Relaxed structures: F-43m GaP(110) on R-3m B6As(10-11)

4 cells of GaP(110) on 3 of B6As(10-11), with [001] along [1-10-1]; the film is strained by −2.3% and −2.3% in the plane and +1.4% along its normal. The learned potential PET-MAD placed the film on the substrate, for up to three pairs of terminations. DFT then relaxed up to 6 Å on each side of the interface, with the rest of the substrate held and the rest of the film rigid, and the same atoms of each slab alone.

The interface (24 As, 144 B, 40 Ga and 40 P atoms), relaxed in r2SCAN+rVV10:
248
Lattice="5.3108 0 0 0.0081 15.0183 0 0 0 51.2" pbc="T T F"
As 0.724 4.26 6.685
As 2.497 9.266 6.685
As 4.27 14.273 6.685
B 3.371 2.381 7.549
B 5.144 7.388 7.549
B 1.606 12.394 7.549
B 2.011 1.417 7.632
B 3.784 6.424 7.632
B 0.246 11.43 7.632
B 3.516 0.684 7.964
B 1.818 3.082 7.963
B 5.289 5.69 7.964
B 3.591 8.088 7.963
B 1.752 10.696 7.964
B 0.053 13.094 7.963
B 4.489 1.945 8.832
B 3.328 3.584 8.832
B 0.951 6.951 8.832
B 5.101 8.59 8.832
B 2.724 11.957 8.832
B 1.563 13.596 8.832
B 1.996 0.242 8.918
B 0.895 1.801 8.916
B 3.769 5.248 8.918
B 2.668 6.807 8.916
B 0.232 10.254 8.918
B 4.441 11.813 8.916
B 3.495 0.757 9.731
B 1.877 3.042 9.731
B 5.268 5.763 9.731
B 3.65 8.048 9.731
B 1.731 10.769 9.731
B 0.112 13.054 9.731
B 3.435 2.43 10.192
B 5.208 7.436 10.192
B 1.67 12.442 10.192
B 1.99 1.407 10.416
B 3.763 6.413 10.416
B 0.225 11.419 10.416
As 0.897 4.388 10.818
As 2.67 9.394 10.818
As 4.443 14.4 10.818
As 4.429 3.13 11.775
As 0.891 8.136 11.775
As 2.664 13.142 11.775
B 1.575 1.113 12.136
B 3.348 6.12 12.136
B 5.121 11.126 12.136
B 0.111 0.078 12.389
B 1.884 5.085 12.389
B 3.657 10.091 12.389
B 0.074 1.746 12.847
B 3.443 4.493 12.847
B 1.847 6.752 12.847
B 5.216 9.499 12.847
B 3.62 11.758 12.847
B 1.678 14.505 12.847
B 2.671 0.725 13.637
B 1.575 2.276 13.637
B 4.444 5.731 13.637
B 3.348 7.282 13.637
B 0.907 10.737 13.637
B 5.121 12.288 13.637
B 4.42 0.533 13.786
B 1.979 3.989 13.786
B 0.883 5.54 13.786
B 3.752 8.995 13.786
B 2.656 10.546 13.786
B 0.214 14.001 13.786
B 0.111 1.772 14.576
B 3.48 4.519 14.576
B 1.884 6.778 14.576
B 5.253 9.525 14.576
B 3.657 11.784 14.576
B 1.715 14.531 14.576
B 1.67 1.18 15.034
B 3.443 6.186 15.034
B 5.216 11.193 15.034
B 0.206 0.145 15.287
B 1.979 5.152 15.287
B 3.752 10.158 15.287
As 4.436 3.135 15.648
As 0.898 8.141 15.648
As 2.671 13.147 15.648
As 2.656 1.877 16.622
As 4.429 6.883 16.622
As 0.891 11.889 16.622
B 1.575 4.867 16.983
B 3.348 9.873 16.983
B 5.121 14.879 16.983
B 0.111 3.832 17.236
B 1.884 8.838 17.236
B 3.657 13.844 17.236
B 3.612 0.493 17.694
B 1.67 3.24 17.694
B 0.074 5.499 17.694
B 3.443 8.246 17.694
B 1.847 10.505 17.694
B 5.216 13.252 17.694
B 5.113 1.023 18.484
B 2.671 4.478 18.484
B 1.575 6.029 18.484
B 4.444 9.484 18.484
B 3.348 11.035 18.484
B 0.907 14.491 18.484
B 0.206 2.736 18.633
B 4.42 4.287 18.633
B 1.979 7.742 18.633
B 0.883 9.293 18.633
B 3.752 12.748 18.633
B 2.656 14.299 18.633
B 3.649 0.519 19.423
B 1.707 3.266 19.423
B 0.111 5.525 19.423
B 3.48 8.272 19.423
B 1.884 10.531 19.423
B 5.253 13.278 19.423
B 1.67 4.934 19.881
B 3.443 9.94 19.881
B 5.216 14.946 19.881
B 0.206 3.899 20.134
B 1.979 8.905 20.134
B 3.752 13.911 20.134
As 2.65 1.883 20.477
As 4.437 6.884 20.475
As 0.907 11.894 20.492
As 0.88 0.625 21.468
As 2.666 5.635 21.462
As 4.434 10.64 21.461
B 1.557 8.621 21.83
B 3.367 13.616 21.832
B 5.083 3.604 21.858
B 3.61 2.591 22.057
B 0.106 7.567 22.054
B 1.911 12.578 22.072
B 5.162 1.972 22.538
B 1.669 6.99 22.519
B 0.056 9.248 22.526
B 1.87 14.254 22.518
B 3.584 4.25 22.565
B 3.47 11.992 22.558
B 2.629 8.248 23.331
B 4.476 13.237 23.349
B 3.359 14.776 23.321
B 3.685 1.456 23.403
B 2.568 3.034 23.442
B 0.822 3.189 23.404
B 5.091 4.721 23.412
B 0.226 6.426 23.439
B 4.378 8.036 23.401
B 1.537 9.782 23.38
B 0.913 13.058 23.446
B 1.991 11.494 23.479
B 1.739 7.014 24.244
B 1.913 14.301 24.239
B 5.131 1.926 24.264
B 3.589 4.24 24.311
B 0.018 9.255 24.257
B 3.516 12.029 24.304
B 0.139 7.602 24.788
B 1.567 8.636 24.776
B 3.497 13.704 24.785
B 3.557 2.552 24.852
B 5.067 3.545 24.879
B 2.001 12.69 24.863
As 0.853 0.584 25.343
As 2.855 5.776 25.411
As 4.193 10.48 25.428
P 4.688 6.929 26.439
P 4.683 14.252 26.376
Ga 2.291 2.099 26.503
Ga 2.171 9.393 26.552
P 0.38 3.506 26.746
Ga 1.199 12.686 26.729
Ga 1.225 5.534 27.12
P 0.249 10.695 27.195
Ga 4.202 3.486 28.645
Ga 4.023 14.737 28.625
P 2.795 1.654 28.724
P 2.624 12.886 28.674
Ga 4.055 7.3 28.768
P 2.736 9.137 28.793
P 2.756 5.391 28.858
Ga 4.051 11.031 28.912
P 0.063 14.78 30.603
Ga 1.439 1.642 30.654
P 0.088 3.527 30.673
P 0.105 7.253 30.671
Ga 1.405 9.155 30.708
Ga 1.458 12.938 30.689
Ga 1.453 5.376 30.753
P 0.103 11.062 30.769
P 2.741 1.644 32.639
Ga 4.098 3.521 32.639
P 2.743 5.399 32.639
Ga 4.1 7.275 32.639
P 2.745 9.153 32.639
Ga 4.102 11.03 32.639
P 2.747 12.908 32.639
Ga 4.104 14.784 32.639
Ga 1.442 1.643 34.588
P 0.087 3.521 34.588
Ga 1.444 5.398 34.588
P 0.089 7.276 34.588
Ga 1.446 9.152 34.588
P 0.091 11.031 34.588
Ga 1.448 12.907 34.588
P 0.093 14.785 34.588
P 2.741 1.644 36.537
Ga 4.098 3.521 36.537
P 2.743 5.399 36.537
Ga 4.1 7.275 36.537
P 2.745 9.153 36.537
Ga 4.102 11.03 36.537
P 2.747 12.908 36.537
Ga 4.104 14.784 36.537
Ga 1.442 1.643 38.486
P 0.087 3.521 38.486
Ga 1.444 5.398 38.486
P 0.089 7.276 38.486
Ga 1.446 9.152 38.486
P 0.091 11.031 38.486
Ga 1.448 12.907 38.486
P 0.093 14.785 38.486
Ga 4.08 3.52 40.404
Ga 4.082 7.275 40.404
Ga 4.084 11.029 40.404
Ga 4.086 14.784 40.404
P 2.716 1.643 40.451
P 2.718 5.398 40.451
P 2.72 9.153 40.451
P 2.722 12.907 40.451
P 0.082 3.519 42.351
P 0.083 7.273 42.351
P 0.085 11.028 42.351
P 0.088 14.782 42.351
Ga 1.444 1.641 42.459
Ga 1.446 5.396 42.459
Ga 1.448 9.15 42.459
Ga 1.45 12.905 42.459
Ga 3.713 3.516 43.936
Ga 3.715 7.27 43.936
Ga 3.717 11.025 43.936
Ga 3.719 14.78 43.936
P 2.56 1.638 44.558
P 2.562 5.393 44.558
P 2.564 9.147 44.558
P 2.566 12.902 44.558

The strained slab of F-43m GaP(110) alone (40 Ga and 40 P atoms), relaxed in r2SCAN+rVV10:
80
Lattice="5.3108 0 0 0.0081 15.0183 0 0 0 32" pbc="T T F"
P 5.219 3.513 7.006
P 5.221 7.267 7.006
P 5.223 11.021 7.006
P 5.225 14.776 7.006
Ga 1.058 1.635 7.625
Ga 1.06 5.39 7.625
Ga 1.062 9.144 7.625
Ga 1.064 12.899 7.625
Ga 4.104 3.514 9.103
Ga 4.106 7.269 9.103
Ga 4.108 11.023 9.103
Ga 4.11 14.778 9.103
P 2.739 1.638 9.208
P 2.741 5.392 9.207
P 2.743 9.147 9.207
P 2.745 12.901 9.208
P 0.067 3.517 11.11
P 0.069 7.272 11.11
P 0.071 11.026 11.11
P 0.073 14.781 11.11
Ga 1.429 1.639 11.156
Ga 1.431 5.394 11.156
Ga 1.433 9.149 11.156
Ga 1.435 12.903 11.156
P 2.745 1.641 13.075
Ga 4.103 3.517 13.075
P 2.748 5.395 13.075
Ga 4.105 7.272 13.075
P 2.75 9.15 13.075
Ga 4.107 11.026 13.075
P 2.752 12.904 13.075
Ga 4.109 14.781 13.075
Ga 1.446 1.64 15.024
P 0.091 3.518 15.024
Ga 1.448 5.394 15.024
P 0.093 7.272 15.024
Ga 1.45 9.149 15.024
P 0.095 11.027 15.024
Ga 1.452 12.903 15.024
P 0.097 14.782 15.024
P 2.745 1.641 16.973
Ga 4.103 3.517 16.973
P 2.748 5.395 16.973
Ga 4.105 7.272 16.973
P 2.75 9.15 16.973
Ga 4.107 11.026 16.973
P 2.752 12.904 16.973
Ga 4.109 14.781 16.973
Ga 1.446 1.64 18.922
P 0.091 3.518 18.922
Ga 1.448 5.394 18.922
P 0.093 7.272 18.922
Ga 1.45 9.149 18.922
P 0.095 11.027 18.922
Ga 1.452 12.903 18.922
P 0.097 14.782 18.922
Ga 4.084 3.517 20.84
Ga 4.086 7.271 20.84
Ga 4.088 11.026 20.84
Ga 4.09 14.78 20.84
P 2.72 1.64 20.887
P 2.722 5.395 20.887
P 2.724 9.149 20.887
P 2.726 12.904 20.887
P 0.086 3.515 22.788
P 0.088 7.27 22.788
P 0.09 11.024 22.788
P 0.092 14.779 22.788
Ga 1.449 1.638 22.896
Ga 1.451 5.392 22.896
Ga 1.453 9.147 22.896
Ga 1.455 12.901 22.896
Ga 3.717 3.512 24.372
Ga 3.719 7.267 24.372
Ga 3.721 11.021 24.372
Ga 3.723 14.776 24.372
P 2.564 1.635 24.994
P 2.567 5.389 24.994
P 2.569 9.144 24.994
P 2.571 12.899 24.994
